Relaxed structures from a DFT study of gaseous BH2(tBu); name: (tert-butyl)borane

They can include metastable forms and fragments. An ion may have rearranged or come apart. Learned potentials proposed many of the starting structures.

The neutral form of BH2(tBu) (1 B, 4 C and 11 H atoms, singlet), relaxed in ωB97X-D3(BJ):
16
pbc="F F F"
B -1.077 0.516 1.133
H -0.7 1.138 2.092
H -2.218 0.137 1.104
C 1.117 1.059 -0.145
C -0.071 0.099 0.009
C -0.736 -0.162 -1.349
C 0.429 -1.246 0.603
H 1.617 1.235 0.821
H 0.792 2.037 -0.536
H 1.865 0.653 -0.848
H -1.576 -0.869 -1.255
H -0.013 -0.586 -2.069
H -1.131 0.77 -1.786
H 1.17 -1.694 -0.082
H -0.389 -1.975 0.727
H 0.922 -1.11 1.58

The cation of BH2(tBu) (1 B, 4 C and 11 H atoms, charge +1, doublet), relaxed in ωB97X-D3(BJ):
16
pbc="F F F"
B -0.808 0.178 1.309
H -0.267 0.912 2.066
H -1.956 -0.072 1.16
C 1.188 1.063 -0.311
C 0.078 0.07 -0.22
C -0.83 -0.094 -1.393
C 0.287 -1.158 0.705
H 1.751 1.171 0.625
H 0.809 2.045 -0.634
H 1.887 0.727 -1.103
H -1.657 -0.791 -1.208
H -0.23 -0.476 -2.243
H -1.23 0.881 -1.716
H 1.341 -1.231 1.002
H -0.118 -2.062 0.232
H -0.246 -1.163 1.73

The neutral form of BH(tBu) (1 B, 4 C and 10 H atoms, doublet), relaxed in ωB97X-D3(BJ):
15
pbc="F F F"
B -0.09 -0.84 1.58
H -0.657 -1.888 1.741
C 1.07 1.101 0.294
C 0.073 -0.066 0.235
C -1.355 0.481 -0.015
C 0.455 -1.037 -0.899
H 2.092 0.741 0.493
H 1.086 1.653 -0.663
H 0.805 1.811 1.094
H -2.098 -0.329 -0.097
H -1.679 1.166 0.786
H -1.369 1.047 -0.962
H 0.487 -0.503 -1.865
H 1.451 -1.479 -0.732
H -0.271 -1.86 -0.989

The cation of BH(tBu) (1 B, 4 C and 10 H atoms, charge +1, singlet), relaxed in ωB97X-D3(BJ):
15
pbc="F F F"
B 0.116 -1.074 0.35
H 0.04 -1.547 1.451
C 0.966 1.385 0.584
C -0.128 0.45 0.316
C -1.471 0.957 0.024
C 0.453 -1.9 -0.919
H 1.969 0.98 0.388
H 0.811 2.377 0.132
H 0.889 1.532 1.687
H -2.281 0.243 0.23
H -1.664 1.954 0.447
H -1.432 1.089 -1.082
H 0.361 -1.382 -1.883
H 1.503 -2.23 -0.795
H -0.133 -2.834 -0.93

The anion of BH(tBu) (1 B, 4 C and 10 H atoms, charge -1, singlet), relaxed in ωB97X-D3(BJ):
15
pbc="F F F"
B -0.441 0.307 -1.812
H 0.689 0.351 -2.338
C -1.428 -0.043 0.616
C -0.147 0.04 -0.229
C 0.719 1.197 0.295
C 0.624 -1.283 -0.094
H -2.077 -0.856 0.249
H -2.009 0.889 0.524
H -1.211 -0.222 1.692
H 0.88 1.13 1.392
H 1.705 1.209 -0.198
H 0.235 2.171 0.094
H 0.778 -1.567 0.968
H 1.612 -1.216 -0.58
H 0.071 -2.109 -0.578
